Relaxed point defects in AgGaTeSe (I212121)

Each is one defect in a periodic cell, named by the atoms that it adds and removes. Nearby atoms may have rearranged, and its site needn't be the most stable one. Unless it was free, the lattice is the bulk crystal's, which may come from another functional.

One interstitial Na atom (Ag12Ga12NaSe12Te12, charge +1), relaxed in HSE06:
49
Lattice="-3.027 -9.4271 -5.7189 3.027 -9.4271 5.7189 -12.1082 0 0" pbc="T T T"
Ag -8.926 -7.811 -4.514
Ag -2.918 -7.812 -4.484
Ga -12.078 -11.026 -4.357
Ga -6.009 -11.037 -4.373
Te -10.643 -9.384 -2.969
Te -4.629 -9.383 -2.924
Te -7.463 -12.555 -2.819
Te -13.539 -12.537 -2.832
Te -13.547 -6.245 -2.818
Te -7.488 -6.237 -2.807
Ga -12.113 -7.9 -1.43
Ga -6.104 -7.903 -1.382
Ga -12.173 -14.151 -1.348
Ga -5.962 -14.076 -1.274
Ag -9.213 -11 -1.295
Ag -3.145 -10.988 -1.303
Ag -9.291 -4.772 -1.278
Ag -3.163 -4.715 -1.238
Se -1.452 -9.305 -0.07
Se -7.673 -2.908 -0.137
Se -7.552 -15.501 -0.015
Se -1.532 -15.525 -0.006
Se -10.589 -12.878 -0.03
Se -7.586 -9.264 -0.031
Se -10.625 -6.628 0.003
Se -4.541 -6.612 0.001
Se -1.529 -2.987 -0.009
Se -4.543 -0.318 0.007
Se -4.483 -12.801 0.08
Se -10.687 -0.365 0.055
Ag -6.115 -4.52 1.146
Ag 0.168 -11 1.247
Ag 0.133 -4.693 1.217
Ag -5.978 -10.933 1.278
Ga -2.9 -7.97 1.266
Ga -9.081 -7.945 1.331
Ga -9.07 -14.165 1.356
Ga -2.959 -14.177 1.407
Te -7.659 -12.535 2.793
Te -1.566 -12.514 2.815
Te -7.726 -6.239 2.774
Te -1.572 -6.242 2.799
Te -10.531 -9.384 2.927
Te -4.438 -9.364 2.897
Na -4.712 -6.297 2.853
Ga -9.148 -11.067 4.331
Ga -3.037 -11.017 4.339
Ag -0.149 -7.844 4.494
Ag -6.402 -7.91 4.556

One interstitial Na atom (Ag12Ga12NaSe12Te12, atomic moments summing to 0.7 μB), loosely relaxed in HSE06:
49
Lattice="-3.027 -9.4271 -5.7189 3.027 -9.4271 5.7189 -12.1082 0 0" pbc="T T T"
Ag -9.117 -7.779 -4.668
Ga -12.178 -11.042 -4.373
Ag -3.152 -7.803 -4.389
Ga -6.081 -11.011 -4.33
Te -10.593 -9.47 -3.045
Te -13.566 -12.638 -2.864
Te -13.462 -6.322 -2.928
Te -7.526 -6.336 -2.938
Te -7.449 -12.614 -2.819
Te -4.64 -9.473 -2.793
Ga -11.977 -7.953 -1.502
Ga -6.135 -7.882 -1.372
Ag -9.126 -4.777 -1.35
Ga -12.124 -14.166 -1.329
Ag -9.147 -11.036 -1.324
Ga -5.881 -13.927 -1.173
Ag -2.939 -11 -1.212
Ag -3.016 -4.907 -1.241
Se -7.547 -15.312 -0.056
Se -1.447 -9.066 -0.096
Se -7.684 -2.936 -0.054
Se -1.563 -15.437 0.027
Se -10.669 -12.768 -0.001
Se -7.649 -9.233 -0.021
Se -10.598 -6.556 -0.042
Se -1.583 -2.975 0.047
Se -4.569 -0.313 0.023
Se -4.785 -6.493 0.071
Se -10.782 -0.31 0.089
Se -4.492 -12.604 0.233
Ga -2.272 -6.815 0.535
Ga -9.103 -14.072 1.31
Ag -0.158 -10.979 1.258
Ga -9.139 -7.901 1.339
Ag -0.064 -4.845 1.284
Ag -6.304 -4.61 1.349
Ga -3.016 -14.102 1.447
Ag -6.113 -10.745 1.549
Te -4.025 -9.419 2.659
Te -10.575 -9.476 2.846
Te -7.699 -12.547 2.874
Na -4.627 -6.53 2.932
Te -1.532 -12.637 2.963
Te -7.701 -6.434 2.961
Te -1.566 -6.267 3.119
Ag -6.348 -8.833 3.892
Ga -9.202 -11.074 4.389
Ga -3.083 -11.049 4.362
Ag 0.065 -7.963 4.59

One interstitial Na atom (Ag12Ga12NaSe12Te12, charge -1), relaxed in HSE06:
49
Lattice="-3.027 -9.4271 -5.7189 3.027 -9.4271 5.7189 -12.1082 0 0" pbc="T T T"
Ga -12.166 -11.048 -4.373
Ag -3.188 -7.866 -4.359
Ga -6.078 -11.051 -4.322
Te -10.576 -9.458 -3.08
Te -13.447 -6.371 -2.974
Te -7.549 -6.328 -2.964
Te -7.437 -12.656 -2.808
Te -13.549 -12.623 -2.841
Te -4.703 -9.485 -2.764
Ga -12.002 -8.015 -1.488
Ag -9.148 -11.052 -1.366
Ag -3.068 -4.886 -1.373
Ga -12.122 -14.173 -1.316
Ga -6.192 -7.856 -1.342
Ag -9.163 -4.805 -1.349
Ag -2.94 -10.977 -1.196
Ga -5.843 -13.935 -1.131
Se -7.57 -15.309 -0.094
Se -1.446 -9.105 -0.068
Se -7.701 -2.96 -0.058
Se -10.656 -12.765 -0.01
Se -7.691 -9.259 -0.014
Se -10.613 -6.585 -0.03
Se -4.796 -6.516 0.009
Se -4.578 -0.353 0.047
Se -1.534 -15.414 0.082
Se -1.58 -3.008 0.057
Se -10.775 -0.321 0.088
Se -4.51 -12.552 0.271
Ga -2.033 -6.603 0.403
Ag -6.077 -17.189 0.989
Ag -0.105 -10.957 1.222
Ga -9.111 -14.108 1.289
Ag -6.247 -4.652 1.258
Ga -3.034 -14.078 1.445
Ga -9.153 -7.918 1.357
Ag -0.037 -4.862 1.397
Ag -6.154 -10.714 1.598
Te -4.037 -9.399 2.673
Na -4.553 -6.5 2.837
Te -7.725 -12.564 2.867
Te -1.57 -12.573 2.929
Te 1.532 -9.467 2.904
Te -7.697 -6.416 2.94
Te -1.572 -6.279 3.245
Ag -6.345 -8.764 3.902
Ga -9.209 -11.092 4.414
Ga -3.117 -11.041 4.373
Ag 0.061 -7.96 4.669
